Relaxed structures from a DFT study of interstitial H in amorphous In-Ga-Zn oxide (In:Ga:Zn = 2:2:1)

They can include metastable forms and reference structures, such as a clean host or a free molecule. Learned potentials proposed many of the starting structures, and made any amorphous part.

A periodic cell (Ga28HIn28O98Zn14, charge +1), relaxed in r2SCAN:
169
Lattice="12.9777 0 0 0 12.9777 0 0 0 12.9777" pbc="T T T"
O 5.277 5.712 0.114
O 7.801 7.795 0.121
Ga 9.239 10.726 0.069
Ga 6.178 11.061 0.253
Zn 4.918 3.679 0.414
In 3.345 6.478 0.43
O 6.037 12.874 0.445
Zn 2.169 2.452 0.526
In 10.919 5.201 0.649
In 12.603 10.11 0.622
Ga 9.586 7.855 0.689
O 9.447 3.787 0.771
O 1.769 9.963 0.91
O 3.379 1.041 1.031
O 10.325 9.541 1.119
O 4.649 10.253 1.066
O 12.812 12.316 1.082
O 7.755 10.739 1.19
O 9.18 0.702 1.262
In 6.51 6.795 1.499
Ga 0.579 6.696 1.576
O 12.645 8.245 1.76
O 12.468 5.29 2.011
O 9.988 6.65 2.05
O 4.617 7.475 2.109
In 7.236 0.193 2.173
O 1.649 3.151 2.261
O 4.637 3.618 2.349
O 2.227 6.295 2.255
H 10.245 12.633 2.348
O 7.152 5.061 2.449
In 9.565 2.517 2.451
O 11.652 2.477 2.647
Ga 4.634 9.248 2.642
Zn 3.75 0.194 2.651
Ga 1.833 10.312 2.746
Ga 0.015 3.75 2.818
O 7.501 2.168 2.941
Ga 12.579 12.376 2.914
Zn 8.046 9.784 2.973
O 12.961 10.528 3.045
Ga 6.315 3.589 3.099
O 7.576 7.762 3.074
O 10.717 12.182 3.093
In 11.388 8.908 3.276
O 5.527 0.009 3.375
Ga 3.124 3.275 3.358
O 2.613 11.809 3.487
In 8.755 5.907 3.554
O 3.02 9.16 3.591
O 8.029 11.827 3.722
O 5.954 9.724 3.772
In 3.29 6.657 3.937
O 9.646 9.47 4.1
O 0.128 0.503 4.25
O 3.372 1.631 4.199
O 9.333 3.964 4.162
O 9.777 1.278 4.527
O 12.938 3.865 4.648
Ga 9.514 12.422 4.617
O 2.948 4.538 4.67
In 11.735 1.987 4.786
Zn 6.423 11.396 4.781
O 6.094 3.346 4.946
O 12.274 7.992 4.966
Zn 1.782 0.972 5.129
O 5.045 6.625 5.055
In 6.691 7.967 5.076
In 5.238 1.155 5.164
In 8.203 2.523 5.308
In 3.343 11.002 5.339
O 8.183 6.475 5.471
O 2.351 7.197 5.708
O 7.212 0.806 5.884
Zn 5.297 4.874 5.946
Ga 0.93 8.289 5.872
Zn 9.241 9.875 5.962
O 1.395 10.043 5.999
O 5.067 12.081 5.954
O 7.284 9.777 6.077
Ga 12.319 4.503 6.282
O 9.834 11.704 6.257
Ga 2.346 4.004 6.408
O 2.251 12.543 6.421
O 10.94 5.706 6.589
Ga 11.434 7.474 6.577
O 1.76 2.252 6.705
O 11.635 2.845 6.678
O 4.112 9.556 6.682
Zn 3.973 7.471 6.8
In 8.819 5.169 6.915
O 10.092 8.567 7.135
In 0.522 11.559 7.12
O 12.047 12.926 7.074
O 8.777 3.168 7.219
O 0.9 4.96 7.157
O 4.862 1.57 7.325
O 3.889 4.461 7.271
O 5.87 7.667 7.39
O 0.06 7.762 7.463
O 6.515 4.844 7.621
In 6.609 0.369 7.833
In 6.029 9.777 7.786
In 3.005 0.878 7.988
Ga 10.371 12.592 7.952
In 12.602 1.772 8.152
In 2.831 9.778 8.316
O 8.583 0 8.5
In 5.246 3.322 8.536
Ga 6.504 6.43 8.557
O 8.4 6.441 8.566
Ga 9.181 8.176 8.645
In 1.198 6.424 8.658
O 2.936 7.613 8.661
O 0.984 10.501 8.882
O 6.322 11.586 8.935
O 10.786 1.167 9.047
O 3.425 11.931 8.987
O 1.195 0.596 9.06
O 7.812 9.304 9.11
In 9.001 2.255 9.151
O 6.816 1.998 9.339
O 10.482 11.185 9.3
O 4.597 9.612 9.484
O 3.268 2.518 9.669
O 12.946 3.044 9.795
In 8.344 11.331 9.899
O 10.15 3.889 10.007
O 10.124 7.51 10.033
O 4.988 4.645 10.156
Ga 4.846 11.383 10.232
O 1.949 5.203 10.29
Zn 9.446 5.658 10.268
O 12.836 6.765 10.313
O 6.078 7.163 10.268
Zn 4.148 7.865 10.259
In 1.713 11.915 10.285
Zn 1.506 2.077 10.41
Ga 3.34 4.076 10.694
O 4.96 0.169 10.922
Ga 11.526 3.071 10.948
Ga 11.388 11.114 10.871
Ga 11.57 7.836 11.074
In 7.264 8.662 11.213
O 12.917 12.065 11.291
In 6.704 1.12 11.445
O 8.714 2.074 11.448
Zn 6.181 5.483 11.389
O 8.051 5.169 11.536
Ga 0.56 5.496 11.473
O 8.969 9.849 11.459
O 6.061 10.379 11.548
O 12.067 9.525 11.613
O 8.182 12.546 11.611
O 3.235 11.258 11.653
O 11.292 1.548 12.102
O 12.212 4.386 12.131
O 3.594 8.151 12.106
O 1.239 1.421 12.18
Ga 9.614 0.644 12.388
Ga 8.192 3.583 12.415
O 10.563 11.879 12.429
O 3.169 3.936 12.545
O 10.79 6.989 12.536
Zn 4.052 0.138 12.58
Ga 12.723 0.443 12.565
O 6.488 2.867 12.684
O 1.262 6.482 12.847
Ga 3.271 9.82 12.801

A periodic cell (Ga28HIn28O98Zn14, charge +1), relaxed in HSE06:
169
Lattice="12.9777 0 0 0 12.9777 0 0 0 12.9777" pbc="T T T"
O 5.242 5.724 0.112
O 7.802 7.785 0.115
Ga 9.249 10.698 0.066
Ga 6.191 11.066 0.253
Zn 4.903 3.686 0.406
Zn 2.164 2.404 0.529
In 3.367 6.574 0.472
O 6.052 12.872 0.462
In 10.925 5.193 0.645
In 12.609 10.095 0.625
O 9.457 3.782 0.75
Ga 9.588 7.835 0.694
O 1.766 9.98 0.926
O 3.331 0.967 1.046
O 10.327 9.521 1.109
O 4.649 10.276 1.069
O 12.779 12.29 1.073
O 7.765 10.722 1.175
O 9.179 0.707 1.26
In 6.52 6.792 1.488
Ga 0.587 6.704 1.583
O 12.646 8.252 1.78
O 12.484 5.292 1.987
O 9.96 6.6 2.025
O 4.649 7.501 2.091
In 7.242 0.209 2.174
O 1.652 3.158 2.262
O 4.644 3.591 2.343
O 2.241 6.366 2.274
H 10.245 12.636 2.348
In 9.559 2.525 2.434
O 7.137 5.063 2.437
O 11.639 2.504 2.64
Ga 4.644 9.264 2.64
Zn 3.763 0.189 2.678
Ga 0.018 3.758 2.812
Ga 1.844 10.318 2.764
O 7.507 2.175 2.916
Ga 12.576 12.381 2.909
Zn 8.059 9.782 2.966
Ga 6.318 3.583 3.089
O 7.583 7.748 3.069
O 12.974 10.54 3.066
O 10.718 12.202 3.096
In 11.429 8.943 3.312
O 5.548 0.031 3.387
Ga 3.129 3.275 3.354
In 8.741 5.89 3.54
O 2.627 11.798 3.521
O 3.036 9.16 3.582
O 8.035 11.841 3.711
O 5.98 9.725 3.751
In 3.283 6.663 3.967
O 9.313 3.956 4.135
O 9.667 9.469 4.086
O 0.123 0.533 4.223
O 3.388 1.64 4.204
O 9.78 1.289 4.539
O 12.909 3.886 4.635
Ga 9.511 12.437 4.614
O 2.94 4.55 4.655
Zn 6.404 11.411 4.738
In 11.729 2.009 4.761
O 6.113 3.355 4.935
O 12.283 8.008 4.991
Zn 1.782 0.98 5.126
O 5.05 6.646 5.05
In 6.701 7.962 5.052
In 5.242 1.165 5.175
In 8.211 2.536 5.31
In 3.335 11.023 5.376
O 8.172 6.45 5.454
O 2.356 7.223 5.72
O 7.205 0.841 5.897
Zn 5.337 4.893 5.943
Ga 0.932 8.302 5.905
O 5.068 12.089 5.936
Zn 9.239 9.862 5.952
O 1.391 10.055 6.018
O 7.28 9.737 6.078
O 9.82 11.696 6.24
Ga 12.343 4.493 6.296
Ga 2.371 4.011 6.404
O 2.244 12.555 6.432
O 10.957 5.697 6.594
Ga 11.441 7.466 6.592
O 1.805 2.264 6.68
O 11.688 2.821 6.668
O 4.105 9.581 6.709
Zn 3.968 7.493 6.818
In 8.831 5.193 6.918
O 10.089 8.55 7.135
O 12.036 12.874 7.11
O 8.797 3.198 7.206
O 3.92 4.458 7.249
O 0.925 4.969 7.157
In 0.543 11.564 7.153
O 4.867 1.562 7.336
O 5.852 7.666 7.413
O 0.063 7.747 7.479
O 6.527 4.853 7.635
In 6.606 0.361 7.829
In 6.037 9.766 7.788
Ga 10.341 12.555 7.944
In 2.995 0.903 7.988
In 12.548 1.727 8.173
In 2.845 9.785 8.347
In 5.259 3.324 8.517
O 8.557 12.929 8.485
Ga 6.511 6.438 8.565
O 8.404 6.454 8.565
In 1.203 6.42 8.676
O 2.922 7.624 8.682
Ga 9.191 8.185 8.659
O 1.007 10.499 8.895
O 6.306 11.577 8.92
O 1.178 0.585 9.04
O 10.727 1.148 9.013
O 3.414 11.951 8.999
In 8.991 2.27 9.136
O 7.811 9.298 9.12
O 6.832 1.998 9.316
O 10.462 11.169 9.31
O 4.599 9.624 9.493
O 3.242 2.501 9.637
O 12.908 3.003 9.788
In 8.328 11.329 9.904
O 10.138 3.881 10.017
O 10.157 7.495 10.015
O 4.985 4.611 10.148
Ga 4.843 11.4 10.225
O 1.942 5.171 10.288
Zn 9.434 5.656 10.271
O 12.876 6.782 10.345
O 6.076 7.161 10.278
Zn 4.149 7.882 10.273
In 1.706 11.927 10.285
Zn 1.483 2.065 10.402
Ga 3.339 4.041 10.679
O 4.981 0.169 10.938
Ga 11.375 11.103 10.873
Ga 11.516 3.074 10.962
Ga 11.579 7.829 11.082
In 7.247 8.669 11.222
O 12.903 12.056 11.27
In 6.709 1.137 11.428
O 8.707 2.075 11.442
Zn 6.16 5.47 11.389
O 8.035 5.164 11.529
Ga 0.586 5.497 11.492
O 8.947 9.846 11.454
O 12.055 9.522 11.629
O 6.053 10.376 11.556
O 3.22 11.276 11.65
O 8.165 12.56 11.59
O 11.278 1.535 12.092
O 12.216 4.396 12.122
O 3.575 8.194 12.115
O 1.209 1.401 12.171
Ga 9.597 0.64 12.383
Ga 8.19 3.582 12.406
O 10.539 11.875 12.414
O 3.175 3.824 12.504
O 10.793 6.979 12.535
Zn 4.071 0.121 12.597
Ga 12.702 0.421 12.553
O 6.484 2.878 12.661
Ga 3.266 9.861 12.811
O 1.301 6.462 12.872

A periodic cell (Ga28HIn28O98Zn14, charge +1), relaxed in r2SCAN:
169
Lattice="12.9777 0 0 0 12.9777 0 0 0 12.9777" pbc="T T T"
O 5.219 5.674 0.078
O 7.811 7.772 0.107
Ga 9.242 10.737 0.098
Ga 6.182 11.054 0.233
Zn 4.874 3.655 0.366
Zn 2.131 2.385 0.507
In 3.319 6.515 0.457
O 5.981 12.853 0.469
O 9.433 3.748 0.628
In 10.888 5.182 0.605
In 12.649 10.13 0.609
Ga 9.602 7.859 0.732
O 1.818 9.966 0.899
O 3.276 0.945 1.046
O 9.053 0.782 1.141
O 4.683 10.208 1.067
O 10.265 9.564 1.167
O 7.74 10.761 1.196
O 12.691 12.298 1.155
In 6.516 6.728 1.448
Ga 0.515 6.869 1.56
O 12.556 8.39 1.83
O 12.463 5.402 1.915
O 9.859 6.506 1.949
O 4.63 7.437 2.077
In 7.253 0.155 2.166
O 1.654 3.18 2.218
In 9.528 2.5 2.314
O 4.619 3.561 2.307
O 2.153 6.386 2.253
O 7.157 4.996 2.406
O 11.646 2.635 2.473
Ga 4.703 9.202 2.641
Zn 3.805 0.211 2.665
Ga 0.049 3.884 2.699
Ga 1.986 10.325 2.733
O 7.501 2.15 2.961
O 7.509 7.704 3.042
Zn 8.032 9.744 2.967
Ga 12.531 12.329 3.02
Ga 6.29 3.554 3.068
O 0.234 10.583 3.159
Ga 3.11 3.287 3.341
O 5.558 0.042 3.412
In 11.385 9.385 3.403
In 8.736 5.879 3.537
O 10.928 11.606 3.517
O 2.778 11.78 3.54
O 3.086 9.104 3.586
O 8.047 11.801 3.712
O 5.992 9.736 3.774
In 3.236 6.723 3.932
O 9.415 3.913 4.108
O 3.341 1.657 4.216
O 9.505 9.218 4.174
O 0.009 0.602 4.298
O 9.821 1.212 4.366
O 12.921 4.023 4.532
Ga 9.595 12.352 4.527
In 11.635 2.236 4.579
O 2.914 4.562 4.643
Zn 6.465 11.412 4.808
O 6.075 3.355 4.92
O 5.003 6.654 5.049
O 12.275 8.261 5.011
Zn 1.73 1.011 5.113
In 6.695 7.968 5.06
In 5.237 1.197 5.17
In 8.238 2.48 5.213
O 8.104 6.395 5.436
In 3.409 11.047 5.417
O 2.311 7.239 5.719
O 7.215 0.84 5.89
Zn 5.297 4.897 5.903
Ga 0.93 8.38 5.925
H 12.131 12.824 5.874
Zn 9.195 9.889 5.962
O 5.147 12.113 6.03
O 7.255 9.777 6.098
Ga 12.317 4.617 6.184
O 1.526 10.072 6.289
O 9.737 11.744 6.281
Ga 2.325 4.027 6.382
O 2.289 12.623 6.403
O 11.624 2.941 6.538
O 10.928 5.8 6.484
Ga 11.418 7.577 6.537
O 1.662 2.287 6.727
O 4.15 9.557 6.699
Zn 3.976 7.47 6.77
In 8.84 5.157 6.875
O 12.116 12.823 6.853
O 8.781 3.157 7.141
O 0.878 4.972 7.134
O 3.882 4.442 7.232
O 10.087 8.635 7.173
O 4.822 1.591 7.311
O 5.874 7.662 7.375
In 0.723 11.654 7.428
O 0.037 7.761 7.474
O 6.517 4.854 7.598
In 6.551 0.327 7.793
In 6.017 9.763 7.804
Ga 10.237 12.559 7.901
In 2.981 0.92 8.026
In 12.636 1.897 7.988
In 2.797 9.698 8.322
In 5.281 3.34 8.47
Ga 6.532 6.439 8.527
O 8.425 6.442 8.514
O 8.513 0.01 8.566
O 10.803 1.158 8.724
In 1.167 6.42 8.656
O 2.94 7.56 8.652
Ga 9.181 8.184 8.657
O 1.03 0.444 8.923
O 6.283 11.573 8.946
O 3.356 11.956 9.005
In 8.991 2.236 9.063
O 7.792 9.287 9.132
O 0.995 10.424 9.084
O 6.784 2.001 9.27
O 10.466 11.215 9.283
O 4.556 9.607 9.492
O 3.088 2.417 9.659
O 12.898 2.985 9.747
O 10.151 3.876 9.926
In 8.289 11.315 9.932
O 4.907 4.539 10.14
O 10.069 7.507 10.078
Zn 9.415 5.636 10.214
O 6.071 7.13 10.241
Zn 4.154 7.835 10.245
Ga 4.814 11.376 10.232
O 1.901 5.179 10.285
O 12.808 6.775 10.304
Zn 1.364 1.955 10.42
In 1.723 11.909 10.402
Ga 3.25 3.987 10.655
O 4.918 0.175 10.91
Ga 11.503 3.09 10.926
Ga 11.358 11.106 10.866
Ga 11.545 7.842 11.081
In 7.275 8.631 11.226
O 8.685 2.074 11.313
Zn 6.098 5.437 11.337
In 6.665 1.14 11.355
O 7.982 5.143 11.425
O 12.899 12.022 11.36
Ga 0.551 5.541 11.492
O 8.959 9.874 11.472
O 6.061 10.359 11.533
O 12.028 9.531 11.625
O 8.097 12.557 11.601
O 3.279 11.243 11.676
O 11.238 1.535 12.022
O 12.211 4.385 12.095
O 3.617 8.132 12.089
O 1.151 1.342 12.194
Ga 9.54 0.655 12.323
Ga 8.154 3.567 12.312
O 10.515 11.916 12.387
O 3.118 3.825 12.5
Zn 4.086 0.129 12.614
Ga 12.607 0.405 12.616
O 6.456 2.857 12.619
O 10.837 7.025 12.574
O 1.239 6.575 12.838
Ga 3.32 9.791 12.799

A periodic cell (Ga28HIn28O98Zn14, charge +1), relaxed in HSE06:
169
Lattice="12.9777 0 0 0 12.9777 0 0 0 12.9777" pbc="T T T"
O 5.196 5.68 0.066
O 7.813 7.762 0.092
Ga 9.255 10.713 0.091
Ga 6.196 11.049 0.241
Zn 4.869 3.659 0.36
Zn 2.133 2.341 0.522
In 3.338 6.575 0.478
O 5.987 12.832 0.513
O 9.44 3.759 0.621
In 10.896 5.185 0.603
In 12.652 10.103 0.614
Ga 9.602 7.846 0.726
O 1.814 9.981 0.908
O 9.044 0.805 1.14
O 3.246 0.882 1.07
O 10.28 9.545 1.146
O 4.684 10.211 1.064
O 12.658 12.259 1.143
O 7.756 10.729 1.178
In 6.523 6.728 1.429
Ga 0.529 6.857 1.569
O 12.473 5.392 1.904
O 9.852 6.493 1.939
O 12.578 8.386 1.85
O 4.661 7.447 2.051
In 7.253 0.184 2.171
O 1.653 3.178 2.226
In 9.527 2.518 2.309
O 4.625 3.538 2.305
O 2.173 6.406 2.26
O 7.139 5.005 2.394
O 11.634 2.639 2.486
Ga 4.706 9.203 2.633
Zn 3.813 0.199 2.697
Ga 0.046 3.876 2.702
Ga 1.993 10.305 2.749
O 7.508 2.164 2.954
O 7.509 7.699 3.032
Zn 8.042 9.744 2.958
Ga 12.54 12.322 3.012
Ga 6.292 3.557 3.064
O 0.249 10.585 3.177
Ga 3.114 3.289 3.341
O 5.576 0.071 3.438
In 11.413 9.39 3.428
In 8.719 5.876 3.518
O 3.086 9.053 3.546
O 10.95 11.61 3.549
O 2.829 11.726 3.567
O 8.053 11.823 3.693
O 5.998 9.737 3.759
In 3.223 6.736 3.949
O 9.384 3.922 4.085
O 3.352 1.666 4.23
O 9.526 9.233 4.155
O 0.036 0.612 4.261
O 9.828 1.222 4.381
O 12.901 4.021 4.527
Ga 9.595 12.36 4.52
In 11.655 2.212 4.576
O 2.907 4.566 4.639
Zn 6.449 11.428 4.765
O 6.08 3.369 4.912
O 4.998 6.678 5.043
In 6.696 7.969 5.036
O 12.283 8.275 5.037
Zn 1.732 1.03 5.128
In 5.246 1.223 5.184
In 8.251 2.498 5.213
O 8.102 6.399 5.416
In 3.419 11.086 5.465
O 2.311 7.262 5.726
O 7.212 0.89 5.907
Zn 5.302 4.914 5.894
H 12.067 12.728 5.895
Ga 0.932 8.396 5.954
Zn 9.191 9.876 5.953
O 5.171 12.132 6.032
O 7.249 9.748 6.093
Ga 12.325 4.605 6.188
O 1.535 10.082 6.312
O 9.716 11.742 6.27
Ga 2.33 4.03 6.384
O 2.292 12.639 6.42
O 11.658 2.918 6.527
O 10.94 5.796 6.485
Ga 11.426 7.572 6.552
O 1.667 2.296 6.731
O 4.148 9.588 6.721
Zn 3.972 7.5 6.772
In 8.843 5.191 6.866
O 12.102 12.763 6.863
O 8.794 3.2 7.128
O 0.886 4.984 7.132
O 3.896 4.428 7.217
O 10.085 8.623 7.172
O 4.822 1.59 7.328
O 5.855 7.674 7.39
In 0.74 11.663 7.441
O 0.041 7.753 7.488
O 6.517 4.879 7.598
In 6.549 0.322 7.785
In 6.024 9.765 7.802
Ga 10.213 12.537 7.898
In 2.972 0.941 8.04
In 12.616 1.877 8
In 2.802 9.701 8.34
In 5.307 3.351 8.444
Ga 6.536 6.46 8.527
O 8.424 6.458 8.509
O 8.496 12.973 8.564
O 10.772 1.152 8.679
In 1.173 6.418 8.668
O 2.927 7.574 8.664
Ga 9.188 8.195 8.668
O 1.012 0.435 8.908
O 6.275 11.572 8.936
In 8.995 2.248 9.037
O 3.346 11.985 9.024
O 7.792 9.287 9.139
O 1.015 10.431 9.085
O 6.803 2.011 9.241
O 10.445 11.213 9.292
O 4.553 9.626 9.494
O 3.048 2.391 9.662
O 12.865 2.954 9.749
O 10.143 3.869 9.925
In 8.274 11.323 9.939
O 4.907 4.497 10.129
O 10.104 7.494 10.053
Zn 9.405 5.634 10.208
O 6.068 7.133 10.245
Ga 4.81 11.394 10.231
O 1.9 5.154 10.283
O 12.846 6.791 10.328
Zn 4.154 7.858 10.253
Zn 1.332 1.943 10.438
In 1.716 11.909 10.403
Ga 3.25 3.953 10.645
O 4.946 0.174 10.937
Ga 11.487 3.089 10.937
Ga 11.345 11.102 10.866
Ga 11.556 7.836 11.082
In 7.26 8.643 11.229
In 6.674 1.173 11.311
O 8.687 2.082 11.3
Zn 6.084 5.425 11.325
O 12.883 12.027 11.329
O 7.973 5.138 11.417
Ga 0.569 5.537 11.501
O 8.94 9.877 11.461
O 6.055 10.357 11.541
O 12.018 9.532 11.634
O 8.075 12.581 11.584
O 3.267 11.257 11.673
O 11.223 1.528 12.023
O 12.203 4.397 12.083
O 3.592 8.161 12.093
O 1.119 1.324 12.208
Ga 9.519 0.658 12.322
Ga 8.16 3.568 12.306
O 10.491 11.918 12.371
O 3.129 3.732 12.472
Zn 4.116 0.116 12.644
Ga 12.582 0.381 12.61
O 6.46 2.861 12.596
O 10.835 7.018 12.568
Ga 3.313 9.82 12.804
O 1.265 6.548 12.857

A periodic cell (Ga28HIn28O98Zn14, charge +1), relaxed in r2SCAN:
169
Lattice="12.9777 0 0 0 12.9777 0 0 0 12.9777" pbc="T T T"
O 5.21 5.694 0.096
O 7.753 7.76 0.119
Ga 9.244 10.693 0.155
Ga 6.183 11.14 0.181
Zn 4.867 3.677 0.379
In 3.295 6.516 0.422
O 5.991 12.937 0.44
Zn 2.131 2.442 0.524
In 12.877 10.248 0.466
In 10.916 5.143 0.648
O 9.424 3.748 0.721
Ga 9.524 7.785 0.781
O 1.939 9.969 0.901
O 3.299 1 1.032
O 4.735 10.239 1.049
O 9.109 0.756 1.176
O 7.706 10.884 1.191
O 12.769 12.314 1.185
O 9.979 9.477 1.41
In 6.494 6.736 1.478
Ga 0.494 6.917 1.517
O 12.545 8.484 1.667
O 12.481 5.446 1.971
O 9.869 6.459 2.007
O 4.636 7.468 2.093
In 7.31 0.122 2.162
O 1.668 3.253 2.227
O 2.144 6.507 2.228
O 4.633 3.543 2.313
In 9.58 2.458 2.378
O 7.095 5.001 2.447
Zn 3.87 0.247 2.634
O 11.661 2.669 2.562
Ga 4.741 9.24 2.627
Ga 2.067 10.358 2.728
Ga 0.055 3.915 2.774
Zn 8.016 9.769 2.888
O 7.536 2.125 2.975
Ga 6.298 3.499 3.079
O 7.579 7.732 3.057
Ga 12.603 12.294 3.055
O 0.321 10.562 3.18
In 11.464 9.397 3.295
O 5.62 0.019 3.4
Ga 3.126 3.29 3.353
In 8.704 5.783 3.539
O 10.986 11.534 3.54
O 2.83 11.827 3.513
O 3.157 9.16 3.619
O 8.139 11.73 3.738
O 6.046 9.742 3.758
In 3.263 6.736 3.906
O 0.164 0.642 4.164
O 3.395 1.656 4.202
O 9.373 3.9 4.186
O 9.567 9.191 4.3
O 9.878 1.187 4.377
H 9.349 8.255 4.433
O 12.974 3.976 4.606
O 2.955 4.577 4.646
Ga 9.677 12.329 4.578
In 11.752 2.109 4.674
Zn 6.496 11.433 4.797
O 6.087 3.324 4.933
O 5.022 6.637 5.037
O 12.241 8.237 4.952
Zn 1.793 1.004 5.122
In 6.664 7.97 5.072
In 5.259 1.176 5.178
In 8.268 2.435 5.259
O 8.26 6.545 5.432
In 3.407 11.048 5.394
O 2.313 7.243 5.678
O 7.236 0.791 5.89
Zn 5.259 4.859 5.89
Ga 0.918 8.369 5.864
O 5.142 12.101 5.997
O 7.251 9.766 6.109
Ga 12.315 4.574 6.238
Zn 9.155 9.979 6.182
O 1.495 10.069 6.197
O 9.769 11.756 6.331
Ga 2.323 4.033 6.386
O 2.264 12.594 6.419
O 10.936 5.78 6.506
Ga 11.418 7.557 6.521
O 11.63 2.904 6.595
O 1.719 2.282 6.711
O 4.141 9.556 6.684
Zn 3.951 7.477 6.776
In 8.826 5.159 6.856
O 0.887 4.986 7.15
O 12.037 12.942 7.052
O 8.782 3.16 7.175
O 3.876 4.463 7.244
O 10.084 8.601 7.189
In 0.555 11.636 7.226
O 4.848 1.576 7.323
O 5.862 7.656 7.374
O 0.038 7.776 7.429
O 6.513 4.847 7.565
In 6.598 0.354 7.825
In 6.003 9.765 7.814
In 2.984 0.914 8.015
Ga 10.368 12.632 7.976
In 12.599 1.825 8.073
In 2.778 9.77 8.283
O 8.57 0.023 8.548
In 5.252 3.337 8.495
Ga 6.51 6.416 8.527
O 8.41 6.417 8.525
O 2.907 7.61 8.63
In 1.149 6.447 8.654
Ga 9.166 8.146 8.674
O 6.311 11.582 8.94
O 10.791 1.227 9.002
O 0.956 10.506 8.965
O 3.389 11.949 8.974
O 1.124 0.55 9.053
In 8.975 2.27 9.127
O 7.813 9.305 9.127
O 6.791 2.018 9.307
O 10.488 11.233 9.346
O 4.547 9.62 9.471
O 3.188 2.5 9.653
O 12.933 3.046 9.76
In 8.327 11.331 9.921
O 10.144 3.894 9.987
O 4.936 4.638 10.118
O 10.014 7.51 10.133
O 6.08 7.153 10.235
Zn 4.147 7.844 10.204
Ga 4.816 11.399 10.206
O 1.915 5.237 10.286
Zn 9.401 5.633 10.262
O 12.751 6.749 10.298
In 1.709 11.923 10.327
Zn 1.442 2.045 10.42
Ga 3.285 4.069 10.655
O 4.931 0.192 10.895
Ga 11.512 3.05 10.915
Ga 11.36 11.089 10.923
Ga 11.506 7.804 11.127
In 7.265 8.647 11.227
In 6.676 1.146 11.41
O 8.693 2.08 11.394
Zn 6.121 5.475 11.368
O 7.992 5.156 11.502
Ga 0.526 5.515 11.473
O 8.944 9.866 11.519
O 6.037 10.375 11.519
O 12.971 11.902 11.505
O 3.265 11.262 11.641
O 8.129 12.56 11.596
O 11.994 9.492 11.659
O 11.272 1.497 12.05
O 12.213 4.353 12.121
O 3.636 8.133 12.063
O 1.184 1.389 12.191
Ga 9.569 0.633 12.35
Ga 8.161 3.573 12.383
O 3.115 3.904 12.504
O 10.536 11.859 12.469
Zn 4.053 0.18 12.571
Ga 12.677 0.424 12.642
O 6.448 2.885 12.641
O 10.785 6.992 12.618
O 1.211 6.577 12.807
Ga 3.412 9.808 12.751
